Relaxed structures from a DFT study of randomly placed Ge atoms on Si sites in NiSi (Pnma); 3.1 per 100 lattice sites, or 6% of the Si sites

They can include metastable forms, forms that only their symmetry keeps from distorting, and reference structures, such as a clean host or a free molecule. Many lattices were held, and may come from another functional. Learned potentials proposed many of the starting structures, and made any amorphous part.

A periodic cell (6 Ge, 96 Ni and 90 Si atoms), relaxed in PBEsol with the lattice free:
192
Lattice="-0.0012 6.6399 -11.1422 -10.3092 -6.6333 -5.5683 -10.3074 6.6327 5.5658" pbc="T T T"
Ni -10.367 -0.826 -14.975
Si -11.963 0.839 -14.4
Si -13.801 2.5 -13.462
Si -8.68 2.506 -13.452
Ni -10.274 0.841 -12.884
Ni -15.419 4.148 -12.884
Ni -5.102 4.143 -12.886
Ni -10.272 4.165 -12.888
Ni -12.828 0.834 -12.192
Ni -7.709 0.831 -12.161
Ni -7.682 4.144 -12.191
Ni -12.845 4.16 -12.19
Si -11.234 -0.828 -11.609
Si -11.246 2.504 -11.622
Si -6.072 2.485 -11.607
Si -16.396 5.809 -11.611
Si -11.243 5.803 -11.596
Si -6.064 5.792 -11.603
Si -9.396 -2.488 -10.663
Si -14.515 0.822 -10.679
Si -9.398 0.838 -10.675
Si -14.534 4.139 -10.684
Si -9.396 4.137 -10.692
Si -4.215 4.134 -10.69
Ni -18.144 5.803 -10.152
Ni -12.929 -0.835 -10.099
Ni -7.79 -0.821 -10.092
Ni -12.931 2.494 -10.098
Ni -7.763 2.498 -10.118
Ni -12.929 5.816 -10.097
Ni -7.797 5.75 -10.121
Ni -2.615 5.807 -10.099
Ni -10.356 -4.144 -9.392
Ni -10.363 -0.826 -9.402
Ni -15.477 2.451 -9.412
Ni -10.395 2.491 -9.431
Ni -5.197 2.496 -9.397
Ni -15.45 5.812 -9.428
Ni -10.36 5.806 -9.403
Ni -5.16 5.77 -9.415
Ge -6.786 7.467 -8.854
Si -11.964 -2.489 -8.819
Si -11.973 0.825 -8.826
Si -6.792 0.826 -8.832
Si -1.654 4.146 -8.819
Ge -17.1 4.15 -8.843
Si -11.972 4.156 -8.825
Si -6.787 4.158 -8.821
Ge -17.115 7.458 -8.841
Si -11.95 7.458 -8.81
Si -13.81 -0.829 -7.892
Si -8.657 -0.827 -7.9
Si -13.803 2.489 -7.887
Ge -8.679 2.494 -7.865
Si -3.499 2.491 -7.891
Si -19.009 5.803 -7.873
Si -13.794 5.809 -7.884
Si -8.668 5.796 -7.894
Si -3.486 5.801 -7.889
Si -13.801 9.12 -7.896
Si -8.674 9.132 -7.89
Ni -10.265 -2.482 -7.313
Ni -15.413 0.84 -7.312
Ni -10.294 0.785 -7.304
Ni -5.105 0.833 -7.313
Ni -15.385 4.153 -7.279
Ni -10.298 4.189 -7.301
Ni -5.099 4.155 -7.307
Ni -15.387 7.455 -7.28
Ni -10.258 7.463 -7.312
Ni -5.069 7.469 -7.291
Ni -10.269 10.788 -7.319
Ni -12.842 -2.486 -6.617
Ni -7.69 -2.475 -6.622
Ni -12.845 0.827 -6.617
Ni -7.663 0.791 -6.599
Ni -18.016 4.15 -6.586
Ni -12.84 4.148 -6.612
Ni -2.529 4.142 -6.613
Ni -7.656 4.2 -6.593
Ni -12.832 7.471 -6.61
Ni -7.705 7.459 -6.6
Ni -12.833 10.783 -6.628
Ni -7.688 10.772 -6.623
Si -11.24 2.485 -6.055
Si -11.236 -4.139 -6.037
Si -11.244 -0.84 -6.023
Si -6.081 -0.826 -6.041
Si -16.391 2.497 -6.031
Si -6.072 2.494 -6.043
Si -16.392 5.807 -6.022
Si -11.241 5.82 -6.023
Si -6.065 5.826 -6.025
Si -11.233 9.127 -6.042
Si -6.083 9.114 -6.034
Si -11.237 12.447 -6.047
Si -9.397 -5.794 -5.107
Si -14.534 -2.472 -5.117
Si -9.395 -2.474 -5.113
Si -14.542 0.832 -5.109
Si -9.378 0.825 -5.115
Si -4.237 0.835 -5.106
Si -14.53 4.145 -5.094
Si -4.229 4.149 -5.103
Si -9.38 4.152 -5.112
Si -14.533 7.464 -5.096
Si -9.4 7.456 -5.105
Si -9.398 10.771 -5.121
Ni -7.759 2.492 -4.553
Ni -12.928 -4.139 -4.526
Ni -7.807 -4.099 -4.547
Ni -12.939 -0.825 -4.527
Ni -7.777 -0.836 -4.523
Ni -18.09 2.481 -4.525
Ni -12.932 2.482 -4.535
Ni -2.629 2.486 -4.522
Ni -12.936 5.812 -4.528
Ni -7.776 5.814 -4.522
Ni -12.927 9.122 -4.529
Ni -7.804 9.083 -4.548
Ni -10.381 2.485 -3.869
Ni -10.361 -4.137 -3.831
Ni -15.509 -0.826 -3.83
Ni -10.356 -0.824 -3.828
Ni -5.216 -0.794 -3.805
Ni -15.513 2.484 -3.834
Ni -5.203 2.491 -3.828
Ni -15.508 5.803 -3.83
Ni -10.358 5.806 -3.828
Ni -5.192 5.817 -3.83
Ni -10.36 9.122 -3.833
Si -11.965 -2.478 -3.252
Si -11.968 0.828 -3.255
Si -6.799 0.827 -3.253
Si -17.126 4.147 -3.266
Si -11.958 4.149 -3.274
Si -6.791 4.165 -3.261
Si -6.805 -2.488 -3.242
Si -17.118 0.83 -3.246
Si -1.647 0.849 -3.23
Si -11.963 7.465 -3.249
Si -6.807 7.468 -3.246
Si -13.815 -0.826 -2.32
Si -8.649 -0.836 -2.325
Si -3.504 -0.822 -2.312
Si -18.964 2.49 -2.322
Si -13.811 2.488 -2.335
Ge -8.674 2.489 -2.294
Si -3.506 2.488 -2.319
Si -13.809 5.803 -2.329
Si -8.652 5.815 -2.329
Si -8.672 9.11 -2.314
Ni -15.431 4.144 -1.778
Ni -15.419 0.832 -1.746
Ni -10.288 0.782 -1.734
Ni -5.109 0.837 -1.729
Ni -10.286 4.195 -1.734
Ni -5.105 4.151 -1.744
Ni -10.266 7.461 -1.742
Ni -10.269 10.766 -1.741
Ni -18.003 0.832 -1.05
Ni -12.841 0.834 -1.053
Ni -12.803 4.144 -1.088
Ni -7.658 0.783 -1.021
Ni -2.534 0.836 -1.038
Ni -7.663 4.201 -1.027
Ni -12.845 7.466 -1.047
Ni -7.683 7.467 -1.043
Si -16.41 2.485 -0.479
Si -11.22 2.483 -0.481
Si -6.084 2.499 -0.463
Si -11.237 5.825 -0.456
Si -6.068 5.821 -0.463
Si -11.237 9.115 -0.46
Si -14.534 0.839 0.448
Si -9.374 0.817 0.461
Si -4.224 0.833 0.473
Ge -14.505 4.153 0.473
Si -9.39 4.165 0.459
Si -9.384 7.464 0.464
Ni -7.801 2.533 1.018
Ni -7.775 5.814 1.046
Ni -12.89 2.444 1.051
Ni -12.905 5.854 1.061
Ni -15.501 2.482 1.747
Ni -10.35 2.485 1.73
Ni -5.171 2.533 1.727
Ni -10.354 5.811 1.745
Si -11.957 4.147 2.308
Si -6.809 4.152 2.322
Si -8.654 5.8 3.249
Ni -10.258 7.465 3.829

A periodic cell (6 Ge, 96 Ni and 90 Si atoms), relaxed in PBEsol with the lattice free:
192
Lattice="-0.0006 -0.001 -11.1022 -10.2533 -10.0298 -0.0014 -10.2529 10.0294 0.0002" pbc="T T T"
Si -14.46 -5.85 -10.634
Si -9.334 -5.855 -10.63
Si -14.441 -2.516 -10.633
Si -9.333 -2.503 -10.628
Si -4.209 -2.507 -10.627
Si -19.602 0.84 -10.617
Si -14.431 0.842 -10.609
Si -9.329 0.843 -10.632
Si -4.21 0.831 -10.626
Si -14.463 4.181 -10.626
Si -9.331 4.179 -10.63
Si -9.339 7.507 -10.622
Ni -7.738 -7.513 -10.054
Ni -12.845 -4.182 -10.089
Ni -7.739 -4.177 -10.066
Ni -12.842 -0.836 -10.084
Ni -7.739 -0.834 -10.061
Ni -2.613 -0.841 -10.061
Ni -12.856 2.519 -10.059
Ni -7.736 2.507 -10.061
Ni -2.621 2.504 -10.062
Ni -12.873 5.846 -10.056
Ni -7.74 5.838 -10.057
Ni -18.029 -0.837 -10.027
Ni -10.305 -7.527 -9.37
Ni -15.459 -4.178 -9.4
Ni -10.298 -4.183 -9.379
Ni -5.175 -4.175 -9.371
Ni -15.445 -0.84 -9.371
Ni -10.294 -0.823 -9.373
Ni -5.178 -0.838 -9.37
Ni -15.424 2.507 -9.364
Ni -10.294 2.512 -9.371
Ni -5.177 2.505 -9.372
Ni -10.304 5.843 -9.363
Ni -10.307 9.187 -9.368
Si -11.889 -5.865 -8.819
Si -6.763 -5.846 -8.814
Si -17.042 -2.51 -8.802
Si -11.858 -2.508 -8.823
Si -6.773 -2.507 -8.803
Si -17.031 0.838 -8.798
Si -6.771 0.834 -8.802
Si -1.648 0.83 -8.806
Si -11.877 0.853 -8.808
Si -11.892 4.181 -8.797
Si -6.774 4.171 -8.8
Si -11.898 7.517 -8.804
Si -8.611 -7.514 -7.86
Si -8.613 -4.179 -7.866
Si -8.609 -0.835 -7.855
Si -3.489 -0.84 -7.859
Si -13.73 2.514 -7.854
Si -8.608 2.505 -7.855
Si -3.484 2.496 -7.858
Si -8.61 5.841 -7.855
Si -13.739 5.852 -7.854
Ge -13.752 -4.183 -7.83
Si -18.874 -0.838 -7.836
Ge -13.746 -0.83 -7.82
Ni -10.209 -9.194 -7.295
Ni -10.221 -5.854 -7.312
Ni -15.389 -2.515 -7.262
Ni -10.197 -2.507 -7.283
Ni -5.082 -2.504 -7.288
Ni -10.198 0.842 -7.282
Ni -5.085 0.831 -7.285
Ni -15.359 0.884 -7.267
Ni -5.106 4.127 -7.272
Ni -15.327 4.185 -7.292
Ni -10.202 4.179 -7.285
Ni -10.21 7.514 -7.29
Ni -12.745 -5.901 -6.576
Ni -7.618 -5.836 -6.629
Ni -17.908 -2.524 -6.599
Ni -7.646 -2.509 -6.598
Ni -17.901 0.845 -6.596
Ni -7.646 0.831 -6.593
Ni -2.525 0.824 -6.599
Ni -12.741 0.885 -6.569
Ni -12.762 4.183 -6.597
Ni -7.648 4.17 -6.592
Ni -12.774 7.521 -6.598
Ni -12.714 -2.503 -6.547
Si -11.184 -7.55 -6.033
Si -11.179 -4.179 -6.029
Si -6.043 -4.171 -6.03
Si -16.305 -0.828 -6.031
Si -11.16 -0.822 -6.018
Si -6.05 -0.838 -6.025
Si -0.932 -0.839 -6.043
Si -16.301 2.532 -6.017
Si -11.159 2.519 -6.019
Si -6.057 2.487 -6.011
Si -11.176 5.85 -6.029
Si -6.053 5.828 -6.022
Si -14.453 -5.87 -5.082
Ge -9.325 -5.838 -5.054
Si -14.443 -2.529 -5.087
Si -9.333 -2.5 -5.077
Si -4.209 -2.507 -5.082
Si -19.588 0.824 -5.091
Si -9.329 0.835 -5.072
Si -4.208 0.831 -5.077
Si -14.451 0.851 -5.069
Si -14.447 4.202 -5.095
Si -9.332 4.179 -5.077
Si -9.346 7.514 -5.089
Ni -17.997 -0.883 -4.555
Ni -7.737 -7.517 -4.522
Ni -12.858 -4.194 -4.505
Ni -7.709 -4.129 -4.494
Ni -12.855 -0.822 -4.507
Ni -7.734 -0.837 -4.506
Ni -2.618 -0.842 -4.511
Ni -12.851 2.52 -4.506
Ni -7.741 2.501 -4.504
Ni -2.612 2.493 -4.503
Ni -7.742 5.845 -4.515
Ni -12.864 5.856 -4.512
Ni -10.336 9.19 -3.854
Ni -10.332 -7.572 -3.804
Ni -15.415 -4.202 -3.827
Ni -5.169 -4.177 -3.819
Ni -10.322 -4.132 -3.791
Ni -15.39 -0.879 -3.836
Ni -10.297 -0.833 -3.815
Ni -5.171 -0.837 -3.817
Ni -10.296 2.511 -3.817
Ni -5.175 2.501 -3.815
Ni -15.389 2.57 -3.831
Ni -10.308 5.848 -3.824
Si -17.003 -2.535 -3.264
Si -11.904 -2.497 -3.252
Ge -16.977 0.836 -3.274
Si -11.889 0.843 -3.252
Si -6.768 4.174 -3.253
Si -11.895 -5.86 -3.249
Si -6.771 -5.84 -3.249
Si -6.76 -2.492 -3.233
Si -6.768 0.832 -3.247
Si -1.664 0.821 -3.242
Si -11.894 4.187 -3.248
Si -11.906 7.518 -3.25
Si -8.638 -7.499 -2.31
Si -13.725 -4.193 -2.307
Si -8.612 -4.171 -2.297
Ge -18.9 -0.848 -2.266
Si -13.726 -0.833 -2.301
Si -8.609 -0.832 -2.297
Si -3.489 -0.839 -2.296
Si -13.713 2.527 -2.306
Si -8.61 2.509 -2.301
Si -3.485 2.503 -2.299
Si -13.738 5.849 -2.303
Si -8.616 5.828 -2.323
Ni -15.305 -2.551 -1.762
Ni -10.244 -9.165 -1.715
Ni -10.214 -5.844 -1.734
Ni -10.205 -2.498 -1.732
Ni -5.076 -2.509 -1.727
Ni -10.202 0.843 -1.735
Ni -5.081 0.835 -1.731
Ni -15.267 0.887 -1.722
Ni -15.331 4.184 -1.731
Ni -10.207 4.181 -1.734
Ni -5.077 4.169 -1.738
Ni -10.243 7.469 -1.719
Ni -12.762 -2.507 -1.052
Ni -12.771 -5.856 -1.045
Ni -7.644 -5.853 -1.044
Ni -7.641 -2.504 -1.037
Ni -12.756 0.844 -1.045
Ni -7.641 0.84 -1.043
Ni -2.523 0.832 -1.038
Ni -17.922 0.924 -1.007
Ni -12.769 4.184 -1.038
Ni -7.642 4.176 -1.045
Ni -7.653 7.432 -1.037
Ni -12.777 7.516 -1.04
Si -11.184 -7.51 -0.465
Si -11.167 -4.175 -0.485
Si -6.049 -4.18 -0.475
Ge -16.33 -0.833 -0.508
Si -11.164 -0.83 -0.483
Si -6.049 -0.834 -0.472
Si -0.928 -0.846 -0.476
Si -16.287 2.519 -0.456
Si -11.17 2.512 -0.474
Si -6.046 2.507 -0.473
Si -11.184 5.832 -0.454
Si -6.039 5.835 -0.479

A periodic cell (6 Ge, 96 Ni and 90 Si atoms), relaxed in PBEsol with the lattice free:
192
Lattice="5.1749 0.0015 -11.1689 10.346 6.5913 5.5818 5.1781 -13.1935 0.0034" pbc="T T T"
Si 6.104 -2.475 -10.707
Ni 7.721 -7.414 -10.118
Ni 7.71 -4.119 -10.116
Ni 7.718 -0.831 -10.119
Ni 10.294 -10.755 -9.406
Ni 10.284 -7.369 -9.402
Ni 10.303 -4.119 -9.419
Ni 5.128 -0.825 -9.424
Si 8.708 -9.067 -8.847
Si 13.859 -9.065 -8.845
Si 8.683 -5.758 -8.827
Si 8.692 -2.474 -8.832
Si 8.693 0.8 -8.824
Si 12.003 -10.731 -7.912
Si 6.834 -7.423 -7.922
Si 12.005 -7.408 -7.917
Si 6.824 -4.124 -7.918
Si 12.007 -4.117 -7.919
Si 6.829 -0.832 -7.918
Si 12.009 -0.837 -7.926
Ni 10.401 -9.067 -7.333
Ni 15.538 -9.035 -7.322
Ni 10.393 -5.756 -7.329
Ni 15.576 -5.769 -7.328
Ni 5.217 -2.476 -7.33
Ni 10.393 -2.478 -7.328
Ni 5.22 0.811 -7.327
Ni 10.37 0.771 -7.313
Ni 7.841 -9.069 -6.665
Ni 12.975 -9.073 -6.643
Ni 7.803 -5.766 -6.635
Ni 12.985 -5.759 -6.635
Ni 7.802 -2.483 -6.636
Ni 12.982 -2.474 -6.63
Ni 7.803 0.818 -6.633
Ni 13.003 0.772 -6.61
Ni 13.005 4.163 -6.619
Si 9.42 -7.411 -6.063
Si 14.583 -7.409 -6.054
Si 4.228 -0.829 -6.052
Si 9.416 2.47 -6.057
Si 9.442 -10.716 -6.042
Si 9.419 -4.122 -6.038
Si 14.598 -4.121 -6.041
Si 9.415 -0.847 -6.034
Si 14.602 -0.838 -6.034
Si 14.588 2.468 -6.043
Si 14.606 5.774 -6.044
Ge 6.13 -9.064 -5.096
Si 11.286 -9.069 -5.133
Si 6.104 -5.762 -5.133
Si 11.284 -5.771 -5.14
Si 16.457 -5.776 -5.131
Si 6.104 -2.475 -5.135
Si 11.281 -2.479 -5.127
Si 16.462 -2.474 -5.127
Si 6.105 0.813 -5.132
Si 11.283 0.811 -5.127
Si 16.451 0.82 -5.126
Si 11.281 4.131 -5.143
Ni 12.901 -7.42 -4.562
Ni 18.085 -7.422 -4.555
Ni 7.731 -0.835 -4.556
Ni 7.753 -10.755 -4.522
Ni 7.747 -7.371 -4.528
Ni 7.718 -4.121 -4.537
Ni 12.894 -4.123 -4.54
Ni 18.069 -4.13 -4.542
Ni 2.54 -0.826 -4.536
Ni 12.892 -0.837 -4.531
Ni 7.717 2.465 -4.548
Ni 12.89 2.471 -4.544
Ni 10.28 -7.416 -3.879
Ni 15.446 -7.423 -3.872
Ni 5.097 -0.832 -3.872
Ni 10.314 2.474 -3.856
Ni 10.313 -10.723 -3.845
Ni 5.107 -7.365 -3.82
Ni 5.13 -4.12 -3.841
Ni 10.314 -4.129 -3.842
Ni 15.485 -4.119 -3.848
Ni 10.304 -0.832 -3.838
Ni 15.481 -0.828 -3.843
Ni 15.478 2.463 -3.844
Si 8.699 -9.069 -3.272
Si 13.879 -9.09 -3.266
Si 13.878 -5.757 -3.262
Si 19.051 -5.77 -3.254
Si 8.712 -2.491 -3.253
Si 13.863 -2.477 -3.254
Si 8.711 0.832 -3.265
Si 13.865 0.819 -3.255
Si 13.879 4.106 -3.264
Si 8.698 -5.752 -3.237
Si 3.51 -2.479 -3.25
Si 3.518 0.814 -3.243
Si 6.833 -10.722 -2.338
Si 6.827 -7.407 -2.341
Ge 11.985 -7.428 -2.311
Ge 17.16 -7.425 -2.309
Si 6.835 -4.125 -2.337
Si 12.013 -4.12 -2.337
Si 17.182 -4.116 -2.347
Si 1.654 -0.828 -2.334
Ge 6.809 -0.832 -2.311
Si 12.006 -0.827 -2.336
Si 6.837 2.466 -2.348
Si 12.003 2.465 -2.349
Ni 5.207 -9.065 -1.765
Ni 15.551 -2.473 -1.766
Ni 10.368 -9.119 -1.734
Ni 5.218 -5.757 -1.737
Ni 10.375 -5.729 -1.725
Ni 15.543 -5.729 -1.731
Ni 5.187 -2.522 -1.729
Ni 10.4 -2.478 -1.738
Ni 10.396 0.814 -1.744
Ni 15.564 0.814 -1.749
Ni 5.193 0.86 -1.731
Ni 10.368 4.078 -1.734
Ni 7.831 -9.059 -1.087
Ni 12.971 0.83 -1.053
Ni 13.004 -9.119 -1.03
Ni 7.808 -5.768 -1.044
Ni 12.996 -5.738 -1.025
Ni 18.176 -5.728 -1.031
Ni 2.624 -2.474 -1.047
Ni 7.828 -2.518 -1.022
Ni 12.98 -2.471 -1.047
Ni 2.624 0.816 -1.048
Ni 7.829 0.858 -1.032
Ni 12.995 4.069 -1.031
Si 4.23 -7.402 -0.466
Si 9.428 -7.419 -0.464
Si 14.591 -7.425 -0.463
Si 4.242 -0.829 -0.46
Si 9.418 -0.831 -0.453
Si 14.572 -0.813 -0.466
Si 14.597 2.46 -0.454
Si 9.397 -10.726 -0.445
Si 4.231 -4.132 -0.437
Si 9.424 -4.117 -0.432
Si 14.576 -4.114 -0.447
Si 9.434 2.454 -0.442
Si 6.104 -12.377 0.458
Ge 6.131 -9.061 0.483
Si 11.285 -9.086 0.455
Si 6.103 -5.762 0.457
Si 11.287 -5.769 0.468
Si 16.457 -5.771 0.452
Si 6.108 -2.484 0.459
Si 11.286 -2.475 0.459
Si 6.109 0.827 0.455
Si 11.281 0.815 0.462
Si 11.28 4.115 0.46
Ni 12.895 -7.433 1.045
Ni 7.72 -0.831 1.048
Ni 7.735 2.466 1.038
Ni 7.733 -10.769 1.07
Ni 7.75 -7.37 1.061
Ni 7.72 -4.13 1.059
Ni 12.89 -4.117 1.062
Ni 12.891 -0.825 1.053
Ni 12.888 2.464 1.052
Ni 10.311 -7.426 1.738
Ni 15.488 -7.416 1.739
Ni 5.134 -0.832 1.739
Ni 10.313 -0.837 1.746
Ni 5.096 2.469 1.72
Ni 10.303 2.466 1.748
Ni 15.453 -4.17 1.768
Ni 10.316 -4.117 1.753
Si 8.708 -5.757 2.348
Si 13.859 -5.787 2.338
Si 8.697 -2.477 2.339
Si 13.866 -2.47 2.335
Si 8.711 0.803 2.329
Si 13.854 0.832 2.344
Si 8.712 4.132 2.323
Si 12.006 -7.427 3.242
Si 11.999 2.47 3.249
Si 12.013 -4.125 3.26
Si 12.005 -0.828 3.256
Ge 6.812 2.465 3.278
Ni 15.57 -5.781 3.842
Ni 10.399 -2.478 3.844
Ni 10.393 0.817 3.844
Ni 10.394 4.114 3.841
Ni 12.978 -5.786 4.532
Ni 12.985 -2.473 4.54
Ni 12.968 0.828 4.537
Si 14.579 -4.14 5.112
